Relaxed surfaces of Zr3AlO (Cmcm)

Miller indices refer to the conventional cell with roughly a = 3.4 Å, b = 11.4 Å, c = 9.0 Å. A slab's termination, or an adsorbate's site, needn't be the most stable one. Unless it was free, the lattice is the bulk crystal's, which may come from another functional.

A (130) slab (6 Al, 6 O and 18 Zr atoms), relaxed in r2SCAN:
30
Lattice="7.6456 0 0 0 8.9096 0 0 0 21.2473" pbc="T T F"
Al 2.147 6.682 7.442
Zr 7.525 4.843 7.879
Zr 7.525 8.522 7.879
Zr 4.99 6.682 8.033
O 5.361 0.034 8.093
O 5.361 4.421 8.093
Al 0.957 2.227 8.233
Zr 3.215 0.424 8.447
Zr 3.215 4.031 8.447
Zr 5.772 2.227 8.63
Al 7.581 6.682 9.92
Zr 2.743 6.682 10.237
O 3.141 0 10.624
O 3.141 4.455 10.624
Zr 5.431 4.927 10.552
Zr 5.431 8.438 10.552
Zr 0.852 0.472 10.695
Zr 0.852 3.983 10.695
Zr 3.539 2.227 11.01
Al 6.347 2.227 11.327
Zr 0.51 6.682 12.618
Zr 3.067 4.879 12.801
Zr 3.067 8.485 12.801
Al 5.325 6.682 13.014
Zr 1.292 2.227 13.214
O 0.921 4.489 13.155
O 0.921 8.875 13.155
Zr 6.403 0.388 13.369
Zr 6.403 4.067 13.369
Al 4.135 2.227 13.805

A (130) slab with H added as an adsorbate (6 Al, 1 H, 6 O and 18 Zr atoms), relaxed in r2SCAN with the first 16 atoms held:
31
Lattice="7.6456 0 0 0 8.9096 0 0 0 21.2473" pbc="T T F"
Al 2.147 6.682 6.192
Zr 7.525 4.843 6.629
Zr 7.525 8.522 6.629
O 5.361 0.034 6.843
O 5.361 4.421 6.843
Zr 4.99 6.682 6.783
Al 0.957 2.227 6.983
Zr 3.215 0.424 7.197
Zr 3.215 4.031 7.197
Zr 5.772 2.227 7.38
Al 7.581 6.682 8.67
Zr 2.743 6.682 8.987
Zr 5.431 4.927 9.302
Zr 5.431 8.438 9.302
O 3.141 0 9.374
O 3.141 4.455 9.374
Zr 0.86 0.466 9.449
Zr 0.86 3.989 9.449
Zr 3.572 2.227 9.728
Al 6.366 2.227 10.045
Zr 0.5 6.682 11.373
Zr 3.087 4.864 11.553
Zr 3.087 8.499 11.553
Al 5.335 6.682 11.787
O 0.936 4.504 11.884
O 0.936 8.859 11.884
Zr 1.287 2.227 12.009
Zr 6.405 0.44 12.136
Zr 6.405 4.013 12.136
Al 4.093 2.227 12.527
H 7.176 2.227 13.084

A (130) slab with H added as an adsorbate (6 Al, 1 H, 6 O and 18 Zr atoms), relaxed in r2SCAN with the first 16 atoms held:
31
Lattice="7.6456 0 0 0 8.9096 0 0 0 21.2473" pbc="T T F"
Al 2.147 6.682 6.192
Zr 7.525 4.843 6.629
Zr 7.525 8.522 6.629
O 5.361 0.034 6.843
O 5.361 4.421 6.843
Zr 4.99 6.682 6.783
Al 0.957 2.227 6.983
Zr 3.215 0.424 7.197
Zr 3.215 4.031 7.197
Zr 5.772 2.227 7.38
Al 7.581 6.682 8.67
Zr 2.743 6.682 8.987
Zr 5.431 4.927 9.302
Zr 5.431 8.438 9.302
O 3.141 0 9.374
O 3.141 4.455 9.374
Zr 0.852 0.471 9.446
Zr 0.853 3.984 9.445
Zr 3.542 2.227 9.741
Al 6.338 2.228 10.063
Zr 0.541 6.682 11.402
Zr 3.082 4.938 11.567
Zr 3.081 8.427 11.567
Al 5.38 6.683 11.742
O 0.907 0.029 11.881
O 0.908 4.425 11.882
Zr 1.332 2.228 11.951
Zr 6.406 0.398 12.106
Zr 6.407 4.058 12.105
Al 4.165 2.23 12.514
H 2.343 6.682 12.464

A (130) slab with N added as an adsorbate (8 Al, 1 N, 8 O and 24 Zr atoms), relaxed in RPBE with the first 20 atoms held:
41
Lattice="7.7083 0 0 0 9.003 0 0 0 23.8522" pbc="T T F"
Al 2.146 6.752 6.229
Zr 7.586 4.915 6.714
Zr 5.006 6.752 6.727
Zr 7.586 8.589 6.714
O 5.368 0.039 6.78
O 5.368 4.462 6.78
Al 0.922 2.251 7.103
Zr 3.169 0.396 7.208
Zr 3.169 4.106 7.208
Zr 5.747 2.251 7.292
Al 7.585 6.752 8.835
Zr 2.763 6.752 9.071
Zr 5.418 4.898 9.188
Zr 5.418 8.607 9.188
O 3.125 0.02 9.426
O 3.125 4.481 9.426
Zr 0.84 0.453 9.575
Zr 0.84 4.049 9.575
Zr 3.542 2.251 9.761
Al 6.361 2.251 10.032
Al 5.441 6.752 11.354
Zr 3.236 4.922 11.724
Zr 0.569 6.752 11.735
Zr 3.236 8.583 11.724
O 0.934 4.504 11.921
O 0.934 9.001 11.921
Zr 6.331 0.401 12.156
Zr 1.293 2.251 12.229
Zr 6.331 4.1 12.156
Al 4.164 2.251 12.521
Zr 0.93 4.726 14.145
Al 3.127 6.752 14.054
Zr 6.125 6.752 14.12
Zr 0.93 8.779 14.145
N 0.572 6.752 14.17
O 6.355 0.018 14.576
Zr 4.137 0.401 14.631
Zr 6.712 2.251 14.639
Zr 4.137 4.1 14.631
O 6.355 4.484 14.577
Al 1.96 2.251 15.236

A (130) slab with N added as an adsorbate (8 Al, 1 N, 8 O and 24 Zr atoms), relaxed in RPBE with the first 20 atoms held:
41
Lattice="7.7083 0 0 0 9.003 0 0 0 23.8522" pbc="T T F"
Al 2.146 6.752 6.229
Zr 7.586 4.915 6.714
Zr 5.006 6.752 6.727
Zr 7.586 8.589 6.714
O 5.368 0.039 6.78
O 5.368 4.462 6.78
Al 0.922 2.251 7.103
Zr 3.169 0.396 7.208
Zr 3.169 4.106 7.208
Zr 5.747 2.251 7.292
Al 7.585 6.752 8.835
Zr 2.763 6.752 9.071
Zr 5.418 4.898 9.188
Zr 5.418 8.607 9.188
O 3.125 0.02 9.426
O 3.125 4.481 9.426
Zr 0.84 0.453 9.575
Zr 0.84 4.049 9.575
Zr 3.542 2.251 9.761
Al 6.361 2.251 10.032
Al 5.39 6.752 11.396
Zr 0.53 6.752 11.562
Zr 3.199 4.919 11.75
Zr 3.199 8.585 11.75
O 0.936 4.521 11.945
O 0.935 8.983 11.945
Zr 6.365 0.387 12.16
Zr 6.365 4.114 12.16
Zr 1.299 2.251 12.313
Al 4.18 2.251 12.495
Al 3.328 6.752 14.048
Zr 0.956 4.961 14.229
Zr 6.15 6.752 14.214
Zr 0.956 8.544 14.229
O 6.378 0.094 14.532
O 6.378 4.408 14.532
Zr 4.19 0.441 14.625
Zr 6.819 2.251 14.642
Zr 4.19 4.06 14.626
N 0.387 6.752 15.047
Al 1.963 2.251 15.168

A (130) slab with N added as an adsorbate (8 Al, 1 N, 8 O and 24 Zr atoms), relaxed in RPBE with the first 20 atoms held:
41
Lattice="7.7083 0 0 0 9.003 0 0 0 23.8522" pbc="T T F"
Al 2.146 6.752 6.229
Zr 7.586 4.915 6.714
Zr 5.006 6.752 6.727
Zr 7.586 8.589 6.714
O 5.368 0.039 6.78
O 5.368 4.462 6.78
Al 0.922 2.251 7.103
Zr 3.169 0.396 7.208
Zr 3.169 4.106 7.208
Zr 5.747 2.251 7.292
Al 7.585 6.752 8.835
Zr 2.763 6.752 9.071
Zr 5.418 4.898 9.188
Zr 5.418 8.607 9.188
O 3.125 0.02 9.426
O 3.125 4.481 9.426
Zr 0.84 0.453 9.575
Zr 0.84 4.049 9.575
Zr 3.542 2.251 9.761
Al 6.361 2.251 10.032
Al 5.382 6.752 11.31
Zr 0.504 6.752 11.602
Zr 3.196 4.936 11.743
Zr 3.196 8.568 11.743
O 0.899 4.511 11.946
O 0.899 8.994 11.946
Zr 6.325 0.398 12.173
Zr 6.326 4.103 12.173
Zr 1.282 2.251 12.264
Al 4.183 2.251 12.497
Zr 5.989 6.752 14.019
Zr 0.867 4.838 14.174
Al 3.029 6.753 14.172
Zr 0.867 8.667 14.174
O 6.352 4.602 14.569
O 6.352 8.902 14.569
Zr 4.148 0.363 14.737
Zr 6.564 2.251 14.689
Zr 4.147 4.14 14.737
Al 1.739 2.251 15.141
N 4.507 2.251 15.468

A (130) slab (6 Al, 6 O and 18 Zr atoms), relaxed in RPBE:
30
Lattice="7.7083 0 0 0 9.003 0 0 0 21.3001" pbc="T T F"
Al 2.16 6.752 7.451
Zr 7.585 4.889 7.902
Zr 7.585 8.616 7.902
O 5.401 0.046 8.067
O 5.401 4.455 8.067
Zr 5.034 6.752 8.052
Al 0.963 2.251 8.248
Zr 3.231 0.415 8.455
Zr 3.231 4.087 8.455
Zr 5.802 2.251 8.63
Al 7.645 6.752 9.951
Zr 2.774 6.752 10.281
Zr 5.475 4.975 10.577
Zr 5.475 8.53 10.577
O 3.164 0 10.65
Zr 0.854 0.473 10.723
Zr 0.854 4.028 10.723
O 3.164 4.501 10.65
Zr 3.555 2.251 11.019
Al 6.392 2.251 11.349
Zr 0.526 6.752 12.671
Zr 3.098 4.916 12.845
Zr 3.098 8.588 12.845
Al 5.365 6.752 13.052
Zr 1.295 2.251 13.248
O 0.928 4.548 13.233
O 0.928 8.957 13.233
Zr 6.452 0.387 13.398
Zr 6.452 4.114 13.398
Al 4.169 2.251 13.849

A (130) slab with H added as an adsorbate (6 Al, 1 H, 6 O and 18 Zr atoms), relaxed in RPBE with the first 16 atoms held:
31
Lattice="7.7083 0 0 0 9.003 0 0 0 21.3001" pbc="T T F"
Al 2.16 6.752 6.201
Zr 7.585 4.889 6.652
Zr 7.585 8.616 6.652
O 5.401 0.046 6.817
O 5.401 4.455 6.817
Zr 5.034 6.752 6.802
Al 0.963 2.251 6.998
Zr 3.231 0.415 7.205
Zr 3.231 4.087 7.205
Zr 5.802 2.251 7.38
Al 7.645 6.752 8.701
Zr 2.774 6.752 9.031
Zr 5.475 4.975 9.327
Zr 5.475 8.53 9.327
O 3.164 0 9.4
O 3.164 4.501 9.4
Zr 0.863 0.467 9.476
Zr 0.863 4.034 9.476
Zr 3.586 2.251 9.745
Al 6.413 2.251 10.07
Zr 0.507 6.752 11.426
Zr 3.108 4.903 11.597
Zr 3.107 8.601 11.597
Al 5.369 6.752 11.819
Zr 1.276 2.251 12.041
O 0.935 4.566 11.965
O 0.935 8.939 11.965
Zr 6.445 0.441 12.173
Zr 6.445 4.06 12.173
Al 4.115 2.251 12.578
H 7.207 2.251 13.116

A (130) slab with H added as an adsorbate (6 Al, 1 H, 6 O and 18 Zr atoms), relaxed in RPBE with the first 16 atoms held:
31
Lattice="7.7083 0 0 0 9.003 0 0 0 21.3001" pbc="T T F"
Al 2.16 6.752 6.201
Zr 7.585 4.889 6.652
Zr 7.585 8.616 6.652
O 5.401 0.046 6.817
O 5.401 4.455 6.817
Zr 5.034 6.752 6.802
Al 0.963 2.251 6.998
Zr 3.231 0.415 7.205
Zr 3.231 4.087 7.205
Zr 5.802 2.251 7.38
Al 7.645 6.752 8.701
Zr 2.774 6.752 9.031
Zr 5.475 4.975 9.327
Zr 5.475 8.53 9.327
O 3.164 0 9.4
O 3.164 4.501 9.4
Zr 0.854 0.474 9.471
Zr 0.855 4.027 9.471
Zr 3.554 2.251 9.756
Al 6.382 2.251 10.087
Zr 0.557 6.752 11.462
Zr 3.104 4.975 11.611
Zr 3.104 8.53 11.611
Al 5.416 6.752 11.775
O 0.907 0.023 11.966
Zr 1.333 2.251 11.984
O 0.907 4.479 11.966
Zr 6.449 0.396 12.139
Zr 6.45 4.106 12.139
H 2.382 6.753 12.503
Al 4.194 2.251 12.566
